Relaxed structures: I4/mmm In(101) on P-3m1 HfTe2(0001)

13 cells of In(101) on 9 of HfTe2(0001), with [2-1-2] along [11-20]; the film is strained by −0.3% and −0.9% in the plane and +1.1% along its normal. The learned potential PET-MAD placed the film on the substrate, for up to three pairs of terminations. DFT then relaxed up to 6 Å on each side of the interface, with the rest of the substrate held and the rest of the film rigid, and the same atoms of each slab alone.

The interface (Hf18In65Te36), relaxed in r2SCAN+rVV10:
119
Lattice="11.8922 0 0 -5.9461 10.2989 0 0 0 38.4" pbc="T T F"
Te 1.979 1.141 7.077
Te 5.943 1.141 7.077
Te 9.907 1.141 7.077
Te -0.003 4.574 7.077
Te 3.961 4.574 7.077
Te 7.925 4.574 7.077
Te -1.985 8.008 7.077
Te 1.979 8.008 7.077
Te 5.943 8.008 7.077
Hf 1.978 3.424 8.832
Hf 5.942 3.424 8.832
Hf 9.906 3.424 8.832
Hf -0.004 6.857 8.832
Hf 3.96 6.857 8.832
Hf 7.924 6.857 8.832
Hf -1.986 10.29 8.832
Hf 1.978 10.29 8.832
Hf 5.942 10.29 8.832
Te -0.004 2.288 10.579
Te 3.96 2.288 10.579
Te 7.925 2.288 10.579
Te -1.986 5.721 10.579
Te 1.978 5.721 10.579
Te 5.942 5.721 10.579
Te -3.968 9.154 10.579
Te -0.004 9.154 10.579
Te 3.96 9.154 10.579
Te 5.939 1.146 13.831
Te 9.918 1.144 13.832
Te 1.983 1.151 13.84
Te 0.011 4.578 13.836
Te 3.957 4.577 13.835
Te 7.929 4.581 13.835
Te -1.979 8.008 13.843
Te 1.984 7.999 13.834
Te 5.945 8.006 13.841
Hf 7.92 0 15.544
Hf 0.005 0.004 15.567
Hf 3.955 0.003 15.568
Hf -1.98 3.441 15.557
Hf 1.98 3.44 15.584
Hf 5.934 3.447 15.557
Hf -0.005 6.861 15.575
Hf 3.955 6.866 15.574
Hf 7.921 6.873 15.573
Te -0.017 2.29 17.337
Te 3.962 2.296 17.339
Te 7.922 2.291 17.31
Te -1.989 5.725 17.34
Te 1.973 5.733 17.349
Te 5.943 5.72 17.341
Te -3.976 9.162 17.346
Te -0.007 9.172 17.328
Te 3.948 9.162 17.323
In 8.2 2.138 20.531
In 4.986 2.923 20.534
In 3.19 9.268 20.522
In -0.016 10.045 20.525
In 2.72 0.542 20.603
In -0.481 1.355 20.557
In 1.787 3.732 20.608
In -1.418 4.523 20.572
In 7.271 5.304 20.576
In 4.076 6.102 20.581
In 0.882 6.891 20.581
In -2.317 7.673 20.635
In 6.382 8.469 20.614
In 0.902 0.171 23.333
In 9.589 0.962 23.326
In 6.401 1.76 23.318
In 3.213 2.548 23.317
In -0.009 3.322 23.318
In 8.681 4.129 23.326
In 5.471 4.934 23.315
In 2.259 5.72 23.309
In -0.934 6.495 23.329
In -4.149 7.302 23.343
In 4.522 8.109 23.319
In 1.335 8.896 23.309
In -1.837 9.676 23.33
In 7.948 0.333 25.961
In 4.747 1.125 25.961
In 1.545 1.917 25.961
In 10.235 2.71 25.961
In 7.034 3.502 25.961
In 3.832 4.294 25.961
In 0.63 5.086 25.961
In -2.572 5.879 25.961
In 6.119 6.671 25.961
In 2.917 7.463 25.961
In -0.285 8.255 25.961
In -3.487 9.047 25.961
In 5.204 9.84 25.961
In 2.944 0.601 28.625
In -0.258 1.393 28.625
In 8.433 2.186 28.625
In 5.231 2.978 28.625
In 2.029 3.77 28.625
In -1.173 4.562 28.625
In 7.518 5.354 28.625
In 4.316 6.147 28.625
In 1.114 6.939 28.625
In -2.087 7.731 28.625
In 6.603 8.523 28.625
In 3.401 9.316 28.625
In 0.2 10.108 28.625
In 1.126 0.082 31.348
In 9.817 0.874 31.348
In 6.615 1.667 31.348
In 3.413 2.459 31.348
In 0.211 3.251 31.348
In 8.902 4.043 31.348
In 5.7 4.836 31.348
In 2.498 5.628 31.348
In -0.704 6.42 31.348
In -3.905 7.212 31.348
In 4.785 8.005 31.348
In 1.583 8.797 31.348
In -1.618 9.589 31.348

The strained slab of I4/mmm In(101) alone (In65), relaxed in r2SCAN+rVV10:
65
Lattice="11.8922 0 0 -5.9461 10.2989 0 0 0 24" pbc="T T F"
In 2.679 0.596 6.614
In -0.523 1.389 6.614
In 8.168 2.181 6.614
In 4.966 2.973 6.614
In 1.764 3.765 6.614
In -1.438 4.557 6.614
In 7.253 5.35 6.614
In 4.051 6.142 6.614
In 0.849 6.934 6.614
In -2.352 7.726 6.614
In 6.338 8.519 6.614
In 3.136 9.311 6.614
In -0.065 10.103 6.614
In 0.841 0.153 9.328
In 9.531 0.945 9.328
In 6.329 1.737 9.328
In 3.128 2.53 9.328
In -0.074 3.322 9.328
In 8.616 4.114 9.328
In 5.415 4.906 9.328
In 2.213 5.699 9.328
In -0.989 6.491 9.328
In -4.191 7.283 9.328
In 4.5 8.075 9.328
In 1.298 8.867 9.328
In -1.904 9.66 9.328
In 7.772 0.371 11.981
In 4.57 1.163 11.981
In 1.368 1.955 11.981
In 10.059 2.747 11.981
In 6.857 3.54 11.981
In 3.655 4.332 11.981
In 0.454 5.124 11.981
In -2.748 5.916 11.981
In 5.942 6.709 11.981
In 2.74 7.501 11.981
In -0.461 8.293 11.981
In -3.663 9.085 11.981
In 5.028 9.877 11.981
In 2.768 0.639 14.644
In -0.434 1.431 14.644
In 8.256 2.223 14.644
In 5.055 3.016 14.644
In 1.853 3.808 14.644
In -1.349 4.6 14.644
In 7.342 5.392 14.644
In 4.14 6.184 14.644
In 0.938 6.977 14.644
In -2.264 7.769 14.644
In 6.427 8.561 14.644
In 3.225 9.353 14.644
In 0.023 10.146 14.644
In 0.95 0.12 17.367
In 9.64 0.912 17.367
In 6.438 1.704 17.367
In 3.237 2.497 17.367
In 0.035 3.289 17.367
In 8.725 4.081 17.367
In 5.524 4.873 17.367
In 2.322 5.666 17.367
In -0.88 6.458 17.367
In -4.082 7.25 17.367
In 4.609 8.042 17.367
In 1.407 8.835 17.367
In -1.795 9.627 17.367
